Relaxed structures from a DFT study of an adlayer of Cp on Rh(211)

They can include metastable forms and reference structures, such as a clean host or a free molecule. Learned potentials proposed many of the starting structures, and made any amorphous part.

A slab (C20H20Rh120), relaxed in rev-vdW-DF2 with the first 60 atoms held:
160
Lattice="13.4753 0 0 -2.6951 13.2031 0 0 0 27.5" pbc="T T F"
Rh 6.738 0 6
Rh -0.27 1.32 6
Rh 6.199 2.641 6
Rh -0.808 3.961 6
Rh 5.66 5.281 6
Rh -1.347 6.601 6
Rh 5.121 7.922 6
Rh -1.887 9.242 6
Rh 4.582 10.562 6
Rh -2.426 11.883 6
Rh 2.156 0.44 6.778
Rh 8.624 1.76 6.778
Rh 1.617 3.081 6.778
Rh 8.085 4.401 6.778
Rh 1.078 5.721 6.778
Rh 7.546 7.042 6.778
Rh 0.539 8.362 6.778
Rh 7.007 9.682 6.778
Rh 0 11.002 6.778
Rh 6.468 12.323 6.778
Rh 11.05 0.88 7.556
Rh 4.043 2.2 7.556
Rh 10.511 3.521 7.556
Rh 3.504 4.841 7.556
Rh 9.972 6.161 7.556
Rh 2.965 7.482 7.556
Rh 9.433 8.802 7.556
Rh 2.426 10.122 7.556
Rh 8.894 11.443 7.556
Rh 1.887 12.763 7.556
Rh 0 0 8.334
Rh 6.468 1.32 8.334
Rh -0.539 2.641 8.334
Rh 5.929 3.961 8.334
Rh -1.078 5.281 8.334
Rh 5.39 6.601 8.334
Rh -1.617 7.922 8.334
Rh 4.851 9.242 8.334
Rh -2.156 10.562 8.334
Rh 4.312 11.883 8.334
Rh 8.894 0.44 9.112
Rh 1.887 1.76 9.112
Rh 8.355 3.081 9.112
Rh 1.347 4.401 9.112
Rh 7.816 5.721 9.112
Rh 0.808 7.042 9.112
Rh 7.277 8.362 9.112
Rh 0.27 9.682 9.112
Rh 6.738 11.002 9.112
Rh -0.269 12.323 9.112
Rh 4.312 0.88 9.89
Rh 10.78 2.2 9.89
Rh 3.773 3.521 9.89
Rh 10.241 4.841 9.89
Rh 3.234 6.161 9.89
Rh 9.702 7.482 9.89
Rh 2.695 8.802 9.89
Rh 9.163 10.122 9.89
Rh 2.156 11.443 9.89
Rh 8.624 12.763 9.89
Rh 13.2 1.322 10.679
Rh 6.193 2.643 10.661
Rh 12.648 3.959 10.678
Rh 5.645 5.279 10.654
Rh 12.116 6.597 10.656
Rh 5.107 7.916 10.657
Rh 11.57 9.233 10.658
Rh 4.558 10.56 10.672
Rh 11.028 11.883 10.663
Rh 4.023 13.201 10.69
Rh 2.12 0.437 11.397
Rh 8.587 1.764 11.402
Rh 1.578 3.081 11.4
Rh 8.057 4.404 11.413
Rh 1.061 5.728 11.404
Rh 7.533 7.021 11.405
Rh 0.525 8.344 11.41
Rh 6.986 9.672 11.384
Rh -0.029 10.985 11.391
Rh 6.43 12.312 11.396
Rh 11.043 0.887 12.164
Rh 4.047 2.209 12.171
Rh 10.515 3.54 12.2
Rh 3.5 4.86 12.186
Rh 9.97 6.16 12.183
Rh 2.964 7.482 12.185
Rh 9.434 8.777 12.188
Rh 2.436 10.103 12.198
Rh 8.898 11.44 12.174
Rh 1.884 12.757 12.163
Rh 5.911 3.98 13.023
Rh -1.071 5.3 13.021
Rh 5.397 6.608 13.033
Rh 11.852 7.907 13.03
Rh 4.846 9.223 13.015
Rh 11.301 10.546 13.02
Rh 6.429 1.335 13.229
Rh 12.898 2.672 13.233
Rh 4.291 11.833 13.246
Rh 10.753 13.187 13.233
Rh 8.833 0.415 13.709
Rh 1.85 1.763 13.717
Rh 8.326 3.091 13.671
Rh 1.353 4.406 13.667
Rh 7.245 8.376 13.673
Rh 0.212 9.677 13.68
Rh 6.729 10.958 13.686
Rh -0.319 12.285 13.674
Rh 7.755 5.718 13.833
Rh 0.744 7.032 13.836
Rh 4.177 0.839 14.421
Rh 10.652 2.135 14.417
Rh 3.735 3.505 14.399
Rh 9.105 10.113 14.4
Rh 2 11.443 14.421
Rh 8.498 12.741 14.428
Rh 10.184 4.835 14.462
Rh 3.186 6.138 14.468
Rh 9.63 7.493 14.468
Rh 2.622 8.793 14.46
C 0.173 0.225 15.477
C 7.813 0.209 15.486
C 6.693 1.19 15.474
C 0.818 1.566 15.484
C -0.31 2.538 15.469
C 4.466 12.074 15.479
H 6.87 2.218 15.808
H -0.14 3.57 15.799
H 5.033 11.201 15.819
H -1.951 12.555 15.811
C 12.269 0.386 15.988
C 5.488 0.5 15.989
C 11.966 1.84 15.986
C 7.919 5.738 15.998
C 0.912 7.048 15.999
C 3.086 12.247 15.991
H 8.617 0.372 16.229
H 1.62 1.734 16.229
C 9 4.762 16.272
H 6.884 5.519 16.285
C 1.995 6.076 16.279
H -0.122 6.83 16.291
C 8.512 7.066 16.279
C 1.502 8.38 16.271
H 8.797 3.732 16.572
H 1.798 5.047 16.582
C 10.212 5.474 16.565
C 3.204 6.793 16.57
C 9.908 6.905 16.57
H 7.908 7.927 16.568
C 2.899 8.223 16.563
H 0.894 9.239 16.558
H 4.928 0.945 16.825
H 11.406 2.281 16.826
H 2.739 11.626 16.833
H 9.234 12.96 16.826
H 11.095 5.051 17.047
H 4.09 6.373 17.048
H 10.545 7.652 17.046
H 3.537 8.969 17.039

A slab (C25H25Rh120), relaxed in rev-vdW-DF2 with the first 60 atoms held:
170
Lattice="13.4753 0 0 -2.6951 13.2031 0 0 0 27.5" pbc="T T F"
Rh 6.738 0 6
Rh -0.27 1.32 6
Rh 6.199 2.641 6
Rh -0.808 3.961 6
Rh 5.66 5.281 6
Rh -1.347 6.601 6
Rh 5.121 7.922 6
Rh -1.887 9.242 6
Rh 4.582 10.562 6
Rh -2.426 11.883 6
Rh 2.156 0.44 6.778
Rh 8.624 1.76 6.778
Rh 1.617 3.081 6.778
Rh 8.085 4.401 6.778
Rh 1.078 5.721 6.778
Rh 7.546 7.042 6.778
Rh 0.539 8.362 6.778
Rh 7.007 9.682 6.778
Rh 0 11.002 6.778
Rh 6.468 12.323 6.778
Rh 11.05 0.88 7.556
Rh 4.043 2.2 7.556
Rh 10.511 3.521 7.556
Rh 3.504 4.841 7.556
Rh 9.972 6.161 7.556
Rh 2.965 7.482 7.556
Rh 9.433 8.802 7.556
Rh 2.426 10.122 7.556
Rh 8.894 11.443 7.556
Rh 1.887 12.763 7.556
Rh 0 0 8.334
Rh 6.468 1.32 8.334
Rh -0.539 2.641 8.334
Rh 5.929 3.961 8.334
Rh -1.078 5.281 8.334
Rh 5.39 6.601 8.334
Rh -1.617 7.922 8.334
Rh 4.851 9.242 8.334
Rh -2.156 10.562 8.334
Rh 4.312 11.883 8.334
Rh 8.894 0.44 9.112
Rh 1.887 1.76 9.112
Rh 8.355 3.081 9.112
Rh 1.347 4.401 9.112
Rh 7.816 5.721 9.112
Rh 0.808 7.042 9.112
Rh 7.277 8.362 9.112
Rh 0.27 9.682 9.112
Rh 6.738 11.002 9.112
Rh -0.269 12.323 9.112
Rh 4.312 0.88 9.89
Rh 10.78 2.2 9.89
Rh 3.773 3.521 9.89
Rh 10.241 4.841 9.89
Rh 3.234 6.161 9.89
Rh 9.702 7.482 9.89
Rh 2.695 8.802 9.89
Rh 9.163 10.122 9.89
Rh 2.156 11.443 9.89
Rh 8.624 12.763 9.89
Rh 13.188 1.321 10.652
Rh 6.183 2.642 10.662
Rh 12.657 3.958 10.653
Rh 5.648 5.28 10.656
Rh 12.11 6.597 10.671
Rh 5.103 7.925 10.665
Rh 11.583 9.244 10.676
Rh 4.58 10.552 10.655
Rh 11.045 11.879 10.652
Rh 4.023 13.198 10.658
Rh 2.131 0.442 11.391
Rh 8.604 1.766 11.412
Rh 1.604 3.086 11.411
Rh 8.072 4.387 11.412
Rh 1.066 5.709 11.4
Rh 7.528 7.044 11.421
Rh 0.505 8.351 11.395
Rh 6.983 9.672 11.428
Rh -0.03 11.005 11.401
Rh 6.45 12.302 11.432
Rh 11.047 0.896 12.181
Rh 4.043 2.212 12.229
Rh 10.509 3.518 12.18
Rh 3.503 4.831 12.188
Rh 9.987 6.141 12.19
Rh 2.962 7.478 12.188
Rh 9.436 8.797 12.165
Rh 2.413 10.144 12.201
Rh 8.907 11.448 12.172
Rh 1.876 12.774 12.204
Rh 13.463 0.009 13.023
Rh 6.474 1.333 13.009
Rh -0.537 2.642 13.03
Rh 5.926 3.947 13.03
Rh -1.074 5.258 13.011
Rh 5.372 6.561 12.979
Rh 4.283 11.903 12.974
Rh 4.819 9.246 13.115
Rh 11.844 7.886 13.207
Rh 11.293 10.569 13.239
Rh 8.88 0.425 13.678
Rh 1.872 1.745 13.675
Rh 7.772 5.705 13.681
Rh 0.803 7.042 13.653
Rh 0.258 9.676 13.692
Rh -0.313 12.351 13.661
Rh 8.291 3.062 13.848
Rh 1.271 4.385 13.822
Rh 7.189 8.303 13.841
Rh 6.679 11.023 13.838
Rh 3.146 6.162 14.449
Rh 9.582 7.463 14.403
Rh 2.593 8.796 14.442
Rh 9.076 10.095 14.437
Rh 8.595 12.773 14.39
Rh 4.268 0.882 14.505
Rh 10.727 2.17 14.465
Rh 3.697 3.526 14.483
Rh 10.18 4.824 14.457
Rh 2.09 11.451 14.514
C 4.886 9.251 15.273
C -1.42 8.051 15.426
C -0.737 9.37 15.462
C -1.837 10.377 15.462
C 5.915 8.219 15.567
C 5.544 10.556 15.569
H -0.878 7.154 15.748
H 5.65 7.19 15.809
H 3.912 9.088 15.847
H -1.638 11.396 15.814
H 4.979 11.436 15.854
C 8.479 3.099 16.008
C 1.391 4.471 15.978
C 10.688 8.242 15.959
C 7.121 8.864 15.993
C 10.421 9.707 15.972
C 6.895 10.317 15.995
C 1.942 5.821 16.234
H 0.065 9.467 16.215
C 9.561 2.123 16.286
H 7.447 2.888 16.314
C 2.498 3.534 16.281
H 0.362 4.225 16.267
C 9.077 4.428 16.275
C 3.61 0.181 16.481
H 6.971 0.211 16.502
H 1.318 6.678 16.49
C 1.24 11.953 16.489
C 3.216 13.159 16.517
C 4.852 0.91 16.579
H 9.363 1.095 16.594
H 2.309 2.516 16.615
C 10.776 2.835 16.563
C 3.682 4.291 16.578
C 10.477 4.267 16.557
H 8.475 5.289 16.57
C 3.335 5.709 16.563
H 7.888 8.385 16.6
H 7.461 11.006 16.624
C 2.672 11.831 16.566
H 2.626 0.552 16.759
H 10.355 7.621 16.808
H 9.9 10.15 16.837
H 0.534 11.2 16.832
H 4.981 1.948 16.875
H 3.211 10.957 16.927
H 11.664 2.411 17.034
H 11.117 5.011 17.035
H 4.572 3.92 17.086
H 3.922 6.473 17.075

A slab (C25H25Rh120), relaxed in rev-vdW-DF2 with the first 60 atoms held:
170
Lattice="13.4753 0 0 -2.6951 13.2031 0 0 0 27.5" pbc="T T F"
Rh 6.738 0 6
Rh -0.27 1.32 6
Rh 6.199 2.641 6
Rh -0.808 3.961 6
Rh 5.66 5.281 6
Rh -1.347 6.601 6
Rh 5.121 7.922 6
Rh -1.887 9.242 6
Rh 4.582 10.562 6
Rh -2.426 11.883 6
Rh 2.156 0.44 6.778
Rh 8.624 1.76 6.778
Rh 1.617 3.081 6.778
Rh 8.085 4.401 6.778
Rh 1.078 5.721 6.778
Rh 7.546 7.042 6.778
Rh 0.539 8.362 6.778
Rh 7.007 9.682 6.778
Rh 0 11.002 6.778
Rh 6.468 12.323 6.778
Rh 11.05 0.88 7.556
Rh 4.043 2.2 7.556
Rh 10.511 3.521 7.556
Rh 3.504 4.841 7.556
Rh 9.972 6.161 7.556
Rh 2.965 7.482 7.556
Rh 9.433 8.802 7.556
Rh 2.426 10.122 7.556
Rh 8.894 11.443 7.556
Rh 1.887 12.763 7.556
Rh 0 0 8.334
Rh 6.468 1.32 8.334
Rh -0.539 2.641 8.334
Rh 5.929 3.961 8.334
Rh -1.078 5.281 8.334
Rh 5.39 6.601 8.334
Rh -1.617 7.922 8.334
Rh 4.851 9.242 8.334
Rh -2.156 10.562 8.334
Rh 4.312 11.883 8.334
Rh 8.894 0.44 9.112
Rh 1.887 1.76 9.112
Rh 8.355 3.081 9.112
Rh 1.347 4.401 9.112
Rh 7.816 5.721 9.112
Rh 0.808 7.042 9.112
Rh 7.277 8.362 9.112
Rh 0.27 9.682 9.112
Rh 6.738 11.002 9.112
Rh -0.269 12.323 9.112
Rh 4.312 0.88 9.89
Rh 10.78 2.2 9.89
Rh 3.773 3.521 9.89
Rh 10.241 4.841 9.89
Rh 3.234 6.161 9.89
Rh 9.702 7.482 9.89
Rh 2.695 8.802 9.89
Rh 9.163 10.122 9.89
Rh 2.156 11.443 9.89
Rh 8.624 12.763 9.89
Rh 11.583 9.245 10.622
Rh 11.042 11.888 10.63
Rh 13.186 1.324 10.653
Rh 6.184 2.642 10.665
Rh 12.658 3.956 10.652
Rh 5.65 5.282 10.662
Rh 12.112 6.588 10.65
Rh 5.104 7.926 10.668
Rh 4.574 10.554 10.659
Rh 4.022 13.196 10.663
Rh 2.135 0.446 11.397
Rh 8.604 1.764 11.419
Rh 1.612 3.087 11.415
Rh 8.075 4.393 11.419
Rh 1.069 5.706 11.407
Rh 7.529 7.045 11.429
Rh 0.514 8.357 11.402
Rh 6.981 9.671 11.433
Rh -0.016 10.998 11.408
Rh 6.448 12.305 11.433
Rh 11.046 0.888 12.187
Rh 4.055 2.214 12.24
Rh 10.507 3.522 12.184
Rh 3.516 4.841 12.196
Rh 9.969 6.158 12.207
Rh 2.967 7.48 12.191
Rh 9.415 8.799 12.192
Rh 2.391 10.133 12.215
Rh 8.876 11.425 12.192
Rh 1.887 12.769 12.208
Rh 11.854 7.899 12.94
Rh 11.303 10.591 12.929
Rh 13.461 0.015 13.019
Rh 6.474 1.33 13.02
Rh -0.54 2.646 13.021
Rh 5.941 3.959 13.039
Rh 12.396 5.261 13.01
Rh 5.392 6.573 12.997
Rh 4.286 11.897 12.991
Rh 4.827 9.245 13.116
Rh 8.895 0.416 13.682
Rh 1.87 1.74 13.674
Rh 7.824 5.742 13.688
Rh 0.767 7.058 13.654
Rh -0.334 12.32 13.659
Rh 8.302 3.07 13.849
Rh 1.266 4.387 13.82
Rh 0.119 9.65 13.815
Rh 7.269 8.337 13.871
Rh 6.735 10.993 13.854
Rh 2.536 8.785 14.437
Rh 8.618 12.767 14.404
Rh 4.242 0.864 14.516
Rh 10.733 2.167 14.47
Rh 3.693 3.526 14.485
Rh 10.197 4.829 14.463
Rh 3.122 6.166 14.452
Rh 9.818 7.504 14.483
Rh 9.364 10.185 14.524
Rh 2.04 11.427 14.51
C 4.842 9.255 15.25
C 5.869 8.222 15.545
C -1.21 9.291 15.487
C 5.496 10.559 15.555
H 5.602 7.189 15.767
C 11.607 7.972 15.759
H 3.865 9.09 15.818
C 11.199 10.294 15.814
H 4.928 11.446 15.813
H -1.267 7.068 15.878
C 8.473 3.1 16.006
C 1.377 4.454 15.975
C 7.066 8.862 15.982
C 6.84 10.318 15.981
H -2.028 11.346 15.969
H -0.308 9.403 16.127
C 1.916 5.808 16.232
C 9.553 2.124 16.286
H 7.438 2.89 16.304
C 2.491 3.526 16.279
H 0.35 4.199 16.261
C 9.069 4.43 16.274
C 3.501 0.114 16.458
H 1.28 6.659 16.484
C 10.37 8.191 16.456
C 10.119 9.636 16.485
C 1.161 11.889 16.464
H 6.857 0.22 16.583
C 4.721 0.869 16.613
H 9.353 1.096 16.591
H 2.311 2.506 16.614
C 10.766 2.837 16.572
C 3.669 4.293 16.578
C 10.466 4.269 16.566
H 8.466 5.295 16.555
C 3.309 5.709 16.564
H 7.823 8.38 16.595
H 7.417 11.009 16.597
C 2.595 11.802 16.57
C 3.109 13.145 16.558
H 2.499 0.464 16.702
H 0.466 11.117 16.79
H 4.814 1.902 16.938
H 3.15 10.937 16.93
H 11.651 2.412 17.047
H 4.564 3.929 17.083
H 11.102 5.011 17.052
H 3.889 6.476 17.079
H 9.936 7.493 17.177
H 9.464 10.114 17.218

A slab (C25H25Rh120), relaxed in rev-vdW-DF2 with the first 60 atoms held:
170
Lattice="13.4753 0 0 -2.6951 13.2031 0 0 0 27.5" pbc="T T F"
Rh 6.738 0 6
Rh -0.27 1.32 6
Rh 6.199 2.641 6
Rh -0.808 3.961 6
Rh 5.66 5.281 6
Rh -1.347 6.601 6
Rh 5.121 7.922 6
Rh -1.887 9.242 6
Rh 4.582 10.562 6
Rh -2.426 11.883 6
Rh 2.156 0.44 6.778
Rh 8.624 1.76 6.778
Rh 1.617 3.081 6.778
Rh 8.085 4.401 6.778
Rh 1.078 5.721 6.778
Rh 7.546 7.042 6.778
Rh 0.539 8.362 6.778
Rh 7.007 9.682 6.778
Rh 0 11.002 6.778
Rh 6.468 12.323 6.778
Rh 11.05 0.88 7.556
Rh 4.043 2.2 7.556
Rh 10.511 3.521 7.556
Rh 3.504 4.841 7.556
Rh 9.972 6.161 7.556
Rh 2.965 7.482 7.556
Rh 9.433 8.802 7.556
Rh 2.426 10.122 7.556
Rh 8.894 11.443 7.556
Rh 1.887 12.763 7.556
Rh 0 0 8.334
Rh 6.468 1.32 8.334
Rh -0.539 2.641 8.334
Rh 5.929 3.961 8.334
Rh -1.078 5.281 8.334
Rh 5.39 6.601 8.334
Rh -1.617 7.922 8.334
Rh 4.851 9.242 8.334
Rh -2.156 10.562 8.334
Rh 4.312 11.883 8.334
Rh 8.894 0.44 9.112
Rh 1.887 1.76 9.112
Rh 8.355 3.081 9.112
Rh 1.347 4.401 9.112
Rh 7.816 5.721 9.112
Rh 0.808 7.042 9.112
Rh 7.277 8.362 9.112
Rh 0.27 9.682 9.112
Rh 6.738 11.002 9.112
Rh -0.269 12.323 9.112
Rh 4.312 0.88 9.89
Rh 10.78 2.2 9.89
Rh 3.773 3.521 9.89
Rh 10.241 4.841 9.89
Rh 3.234 6.161 9.89
Rh 9.702 7.482 9.89
Rh 2.695 8.802 9.89
Rh 9.163 10.122 9.89
Rh 2.156 11.443 9.89
Rh 8.624 12.763 9.89
Rh 13.187 1.321 10.651
Rh 6.187 2.642 10.654
Rh 12.656 3.959 10.652
Rh 5.652 5.282 10.652
Rh 12.111 6.598 10.673
Rh 5.1 7.922 10.667
Rh 11.583 9.243 10.677
Rh 4.578 10.55 10.656
Rh 11.045 11.879 10.653
Rh 4.024 13.198 10.655
Rh 2.13 0.443 11.391
Rh 8.605 1.765 11.411
Rh 1.6 3.091 11.416
Rh 8.069 4.388 11.417
Rh 1.066 5.702 11.411
Rh 7.526 7.045 11.426
Rh 0.506 8.352 11.398
Rh 6.982 9.671 11.43
Rh -0.03 11.004 11.398
Rh 6.449 12.3 11.434
Rh 11.046 0.896 12.182
Rh 4.04 2.208 12.207
Rh 10.509 3.519 12.181
Rh 3.501 4.834 12.179
Rh 9.986 6.142 12.193
Rh 2.959 7.466 12.198
Rh 9.435 8.796 12.166
Rh 2.414 10.144 12.208
Rh 8.906 11.449 12.171
Rh 1.876 12.772 12.202
Rh 13.463 0.012 13.023
Rh 6.477 1.331 13.001
Rh 12.933 2.64 13.018
Rh 5.924 3.944 13.022
Rh 12.395 5.261 13.003
Rh 5.364 6.554 12.984
Rh 4.281 11.902 12.974
Rh 4.816 9.242 13.112
Rh 11.846 7.894 13.215
Rh 11.29 10.575 13.235
Rh 8.881 0.423 13.678
Rh 1.877 1.741 13.671
Rh 7.771 5.705 13.683
Rh 0.802 7.045 13.652
Rh 0.259 9.685 13.693
Rh -0.31 12.356 13.66
Rh 8.292 3.06 13.843
Rh 6.675 11.019 13.843
Rh 1.273 4.378 13.882
Rh 7.183 8.296 13.851
Rh 3.758 3.528 14.436
Rh 9.584 7.466 14.409
Rh 9.07 10.094 14.434
Rh 8.592 12.771 14.391
Rh 4.287 0.891 14.484
Rh 10.727 2.17 14.468
Rh 10.178 4.826 14.46
Rh 3.15 6.155 14.476
Rh 2.592 8.794 14.451
Rh 2.084 11.461 14.525
C 4.868 9.242 15.271
C -1.405 8.088 15.43
C -0.737 9.416 15.466
C -1.849 10.408 15.458
C 5.891 8.204 15.568
C 5.533 10.543 15.569
H -0.847 7.21 15.769
H 5.613 7.178 15.815
H -1.664 11.433 15.803
H 3.897 9.087 15.854
H 4.967 11.422 15.856
C 8.471 3.091 16.002
C 1.435 3.66 16.002
C 0.909 4.99 15.958
C 10.696 8.263 15.955
C 7.1 8.843 15.995
C 10.416 9.726 15.968
C 6.882 10.299 15.996
H 0.828 2.763 16.133
H -0.149 5.228 16.073
H 0.062 9.529 16.221
C 9.557 2.122 16.285
H 7.44 2.876 16.305
C 2.87 3.725 16.337
C 9.06 4.424 16.27
C 2.004 5.926 16.292
H 7.048 0.121 16.464
C 3.69 0.303 16.488
C 4.982 0.95 16.537
C 3.193 5.145 16.511
C 1.232 12.057 16.51
C 3.281 13.133 16.497
H 9.364 1.094 16.595
C 10.767 2.841 16.567
C 10.458 4.272 16.561
H 8.45 5.281 16.562
H 7.866 8.362 16.603
H 7.449 10.984 16.627
C 2.654 11.843 16.579
H 1.818 6.907 16.735
H 2.741 0.749 16.782
H 5.191 1.992 16.776
H 10.37 7.642 16.806
H 9.889 10.164 16.831
H 0.481 11.347 16.848
H 11.653 2.423 17.048
H 3.322 2.966 16.981
H 3.14 10.943 16.954
H 11.084 5.017 17.057
H 4.069 5.487 17.062

A slab (C25H25Rh120), relaxed in rev-vdW-DF2 with the first 60 atoms held:
170
Lattice="13.4753 0 0 -2.6951 13.2031 0 0 0 27.5" pbc="T T F"
Rh 6.738 0 6
Rh -0.27 1.32 6
Rh 6.199 2.641 6
Rh -0.808 3.961 6
Rh 5.66 5.281 6
Rh -1.347 6.601 6
Rh 5.121 7.922 6
Rh -1.887 9.242 6
Rh 4.582 10.562 6
Rh -2.426 11.883 6
Rh 2.156 0.44 6.778
Rh 8.624 1.76 6.778
Rh 1.617 3.081 6.778
Rh 8.085 4.401 6.778
Rh 1.078 5.721 6.778
Rh 7.546 7.042 6.778
Rh 0.539 8.362 6.778
Rh 7.007 9.682 6.778
Rh 0 11.002 6.778
Rh 6.468 12.323 6.778
Rh 11.05 0.88 7.556
Rh 4.043 2.2 7.556
Rh 10.511 3.521 7.556
Rh 3.504 4.841 7.556
Rh 9.972 6.161 7.556
Rh 2.965 7.482 7.556
Rh 9.433 8.802 7.556
Rh 2.426 10.122 7.556
Rh 8.894 11.443 7.556
Rh 1.887 12.763 7.556
Rh 0 0 8.334
Rh 6.468 1.32 8.334
Rh -0.539 2.641 8.334
Rh 5.929 3.961 8.334
Rh -1.078 5.281 8.334
Rh 5.39 6.601 8.334
Rh -1.617 7.922 8.334
Rh 4.851 9.242 8.334
Rh -2.156 10.562 8.334
Rh 4.312 11.883 8.334
Rh 8.894 0.44 9.112
Rh 1.887 1.76 9.112
Rh 8.355 3.081 9.112
Rh 1.347 4.401 9.112
Rh 7.816 5.721 9.112
Rh 0.808 7.042 9.112
Rh 7.277 8.362 9.112
Rh 0.27 9.682 9.112
Rh 6.738 11.002 9.112
Rh -0.269 12.323 9.112
Rh 4.312 0.88 9.89
Rh 10.78 2.2 9.89
Rh 3.773 3.521 9.89
Rh 10.241 4.841 9.89
Rh 3.234 6.161 9.89
Rh 9.702 7.482 9.89
Rh 2.695 8.802 9.89
Rh 9.163 10.122 9.89
Rh 2.156 11.443 9.89
Rh 8.624 12.763 9.89
Rh 12.662 3.96 10.647
Rh 5.654 5.282 10.65
Rh -2.427 11.887 10.64
Rh 4.033 13.198 10.649
Rh 13.193 1.316 10.659
Rh 6.191 2.637 10.653
Rh 12.108 6.598 10.673
Rh 5.098 7.924 10.666
Rh 11.583 9.239 10.656
Rh 4.577 10.557 10.656
Rh 2.138 0.435 11.431
Rh 8.615 1.762 11.415
Rh 1.598 3.087 11.422
Rh 8.068 4.371 11.427
Rh 1.06 5.701 11.422
Rh 7.525 7.043 11.426
Rh 0.497 8.364 11.419
Rh 6.979 9.666 11.431
Rh -0.024 11.018 11.428
Rh 6.464 12.302 11.429
Rh 11.053 0.883 12.19
Rh 4.04 2.209 12.19
Rh 10.514 3.512 12.177
Rh 3.501 4.843 12.177
Rh 9.97 6.129 12.209
Rh 2.949 7.471 12.19
Rh 9.424 8.795 12.184
Rh 2.391 10.148 12.205
Rh 8.89 11.418 12.196
Rh 1.894 12.771 12.182
Rh 0.002 0.01 13.037
Rh 6.479 1.319 13.001
Rh 12.929 2.646 13.016
Rh 5.916 3.941 13.012
Rh 12.38 5.254 13.003
Rh 5.36 6.562 12.983
Rh -2.165 10.603 12.958
Rh 4.306 11.907 12.98
Rh 4.814 9.255 13.089
Rh 11.819 7.876 13.193
Rh 8.9 0.406 13.676
Rh 1.863 1.767 13.667
Rh 7.756 5.704 13.672
Rh 0.79 7.062 13.656
Rh 0.168 9.708 13.762
Rh 8.286 3.043 13.886
Rh 1.27 4.392 13.897
Rh 7.189 8.325 13.863
Rh 6.726 10.982 13.862
Rh -0.3 12.337 13.882
Rh 4.286 0.914 14.43
Rh 10.774 2.157 14.442
Rh 3.766 3.551 14.434
Rh 9.557 7.415 14.422
Rh 2.571 8.796 14.435
Rh 8.618 12.747 14.409
Rh 10.172 4.817 14.469
Rh 3.14 6.173 14.475
Rh 9.323 10.136 14.503
Rh 2.141 11.461 14.457
C 4.774 9.282 15.245
C -1.431 7.991 15.396
C -1.096 9.433 15.449
C 5.775 8.224 15.537
C 5.465 10.571 15.552
H -0.643 7.272 15.655
H 5.48 7.197 15.755
C 11.089 10.126 15.807
H 4.91 11.468 15.817
H 3.805 9.165 15.853
C 8.394 2.26 15.988
C 7.996 3.636 15.984
C 1.523 3.706 16.036
C 0.92 5.003 15.973
C 6.988 8.83 15.976
C 6.804 10.292 15.981
H 7.708 1.419 16.1
H 6.97 3.985 16.11
H -0.148 5.184 16.099
C 10.73 7.795 16.052
C 0.07 12.397 16.081
H 0.957 2.784 16.18
H -0.302 9.673 16.172
H 11.092 11.138 16.206
C 3.254 0.566 16.282
C 9.83 2.184 16.321
C 9.179 4.457 16.318
C 1.964 6.001 16.292
C 10.181 9.135 16.306
C 2.956 3.856 16.358
C 1.241 11.524 16.363
C 4.673 0.546 16.521
C 10.294 3.554 16.501
C 3.194 5.294 16.521
H -0.919 12.137 16.462
C 2.395 12.353 16.538
H 2.578 1.368 16.565
H 7.726 8.317 16.588
H 7.4 10.961 16.605
H 1.729 6.987 16.698
H 9.077 5.41 16.84
H 10.602 6.982 16.777
H 1.166 10.525 16.793
H 10.241 1.345 16.89
H 5.263 1.358 16.948
H 3.476 3.139 17.001
H 11.214 3.81 17.025
H 3.336 12.019 16.974
H 4.046 5.689 17.076
H 9.453 9.327 17.098
